Relaxed structures: Fm-3m NaBr(100) on Pnma SrHfO3(010)

2 cells of NaBr(100) on 1 of SrHfO3(010), with [010] along [001]; the film is strained by −1.9% and −2.2% in the plane and +1.0% along its normal. The learned potential PET-MAD placed the film on the substrate, for up to three pairs of terminations. DFT then relaxed up to 6 Å on each side of the interface, with the rest of the substrate held and the rest of the film rigid, and the same atoms of each slab alone.

The interface (14 Br, 10 Hf, 14 Na, 30 O and 10 Sr atoms), relaxed in r2SCAN+rVV10:
78
Lattice="5.7614 0 0 0 5.779 0 0 0 51.84" pbc="T T F"
O 3.241 2.734 6.51
O 5.402 5.622 6.51
Sr 2.999 0.218 6.65
Sr 5.648 3.11 6.654
O 1.177 1.712 8.272
O 1.706 4.602 8.273
Hf 0.015 0.022 8.506
Hf 2.866 2.91 8.506
O 4.068 1.192 8.793
O 4.577 4.08 8.794
O 0.386 0.096 10.589
Sr 5.743 2.741 10.606
O 2.497 2.986 10.589
Sr 2.902 5.629 10.604
O 4.139 1.263 12.329
O 4.503 4.152 12.329
Hf 0 0 12.62
Hf 2.881 2.889 12.62
O 1.258 1.627 12.912
O 1.622 4.516 12.912
Sr 2.851 0.141 14.657
O 3.273 2.81 14.657
Sr 0.03 3.031 14.657
O 5.369 5.7 14.657
O 1.258 1.627 16.402
O 1.622 4.516 16.402
Hf 0 0 16.693
Hf 2.881 2.889 16.693
O 4.139 1.263 16.985
O 4.503 4.152 16.985
O 0.393 0.079 18.73
Sr 5.731 2.748 18.73
O 2.488 2.969 18.73
Sr 2.91 5.638 18.73
O 4.136 1.26 20.471
O 4.505 4.15 20.471
Hf 2.876 2.886 20.755
Hf 0.004 5.776 20.755
O 1.251 1.634 21.058
O 1.63 4.524 21.058
O 3.254 2.818 22.802
O 5.387 5.708 22.802
Sr 2.839 0.133 22.857
Sr 0.041 3.022 22.856
O 1.288 1.582 24.564
O 1.591 4.471 24.563
Hf 5.725 0.012 24.779
Hf 2.916 2.902 24.779
O 4.106 1.222 25.018
O 4.537 4.111 25.018
Na 3.035 0.027 26.84
Na 5.605 2.916 26.841
Br 0.166 0.044 27.558
Br 2.712 2.934 27.558
Br 2.899 0.046 30.405
Br 5.735 2.935 30.404
Na 0.014 0.046 30.517
Na 2.858 2.935 30.517
Na 2.876 0.046 33.424
Br 5.757 0.046 33.424
Br 2.876 2.936 33.424
Na 5.757 2.936 33.424
Br 2.876 0.046 36.397
Na 5.757 0.046 36.397
Na 2.876 2.936 36.397
Br 5.757 2.936 36.397
Na 2.876 0.046 39.371
Br 5.757 0.046 39.371
Br 2.876 2.936 39.371
Na 5.757 2.936 39.371
Br 2.882 0.046 42.325
Br 0.001 2.936 42.325
Na 0.006 0.051 42.363
Na 2.887 2.94 42.363
Na 2.882 0.047 45.242
Na 0.001 2.936 45.242
Br 0.001 0.045 45.386
Br 2.882 2.934 45.386

The strained slab of Fm-3m NaBr(100) alone (14 Br and 14 Na atoms), relaxed in r2SCAN+rVV10:
28
Lattice="5.7614 0 0 0 5.779 0 0 0 32" pbc="T T F"
Br 5.761 0.049 7.017
Br 2.88 2.938 7.016
Na 2.88 0.051 7.162
Na 5.76 2.94 7.162
Na 5.757 0.048 10.025
Na 2.876 2.938 10.024
Br 2.876 0.047 10.071
Br 5.757 2.936 10.072
Na 2.871 0.047 13.022
Br 5.752 0.047 13.022
Br 2.871 2.937 13.022
Na 5.752 2.937 13.022
Br 2.871 0.047 15.996
Na 5.752 0.047 15.996
Na 2.871 2.937 15.996
Br 5.752 2.937 15.996
Na 2.871 0.047 18.97
Br 5.752 0.047 18.97
Br 2.871 2.937 18.97
Na 5.752 2.937 18.97
Br 2.876 0.047 21.923
Br 5.757 2.937 21.923
Na 0.001 0.052 21.962
Na 2.881 2.941 21.962
Na 2.877 0.048 24.841
Na 5.758 2.937 24.841
Br 5.758 0.046 24.984
Br 2.877 2.935 24.984

The interface (14 Br, 10 Hf, 14 Na, 30 O and 10 Sr atoms), relaxed in r2SCAN+rVV10:
78
Lattice="5.7614 0 0 0 5.779 0 0 0 53.76" pbc="T T F"
O 4.234 1.351 7.342
O 4.414 4.239 7.335
Hf 5.706 0.008 7.591
Hf 2.937 2.899 7.591
O 1.383 1.493 7.772
O 1.503 4.384 7.773
Sr 2.836 0.076 9.405
Sr 0.044 2.965 9.401
O 3.25 2.837 9.53
O 5.396 5.722 9.53
O 1.238 1.646 11.271
O 1.643 4.537 11.274
Hf 2.87 2.878 11.576
Hf 0.008 5.767 11.577
O 4.139 1.263 11.854
O 4.503 4.152 11.854
O 0.393 0.079 13.6
Sr 5.731 2.748 13.6
O 2.488 2.969 13.6
Sr 2.91 5.638 13.6
O 4.139 1.263 15.345
O 4.503 4.152 15.345
Hf 0 0 15.636
Hf 2.881 2.889 15.636
O 1.258 1.627 15.928
O 1.622 4.516 15.928
Sr 2.851 0.141 17.673
O 3.273 2.81 17.673
Sr 0.03 3.031 17.673
O 5.369 5.7 17.673
O 1.258 1.627 19.418
O 1.622 4.516 19.418
Hf 0 0 19.709
Hf 2.881 2.889 19.709
O 4.139 1.263 20.001
O 4.503 4.152 20.001
O 0.377 0.083 21.744
Sr 5.74 2.743 21.726
O 2.503 2.973 21.744
Sr 2.902 5.632 21.726
O 4.103 1.23 23.544
O 4.539 4.12 23.544
Hf 0.016 0.015 23.816
Hf 2.865 2.904 23.816
O 1.205 1.686 24.013
O 1.676 4.575 24.013
Sr 2.974 0.164 25.631
Sr 5.668 3.053 25.631
O 3.181 2.78 25.843
O 5.461 5.67 25.843
Na 2.957 2.872 28.219
Na 5.684 5.762 28.219
Br 0.069 2.859 28.633
Br 2.811 5.749 28.633
Br 2.893 2.864 31.468
Br 5.746 5.753 31.468
Na 0.011 2.864 31.567
Na 2.866 5.753 31.567
Na 2.879 2.864 34.484
Br 5.759 2.864 34.484
Br 2.879 5.753 34.484
Na 5.759 5.753 34.484
Br 2.879 2.864 37.458
Na 5.759 2.864 37.458
Na 2.879 5.753 37.458
Br 5.759 5.753 37.458
Na 2.879 2.864 40.432
Br 5.759 2.864 40.432
Br 2.879 5.753 40.432
Na 5.759 5.753 40.432
Na 0.008 2.868 43.424
Br 2.884 2.864 43.385
Br 0.003 5.753 43.385
Na 2.889 5.757 43.424
Na 2.884 2.864 46.303
Na 0.003 5.753 46.303
Br 0.003 2.862 46.446
Br 2.884 5.752 46.446
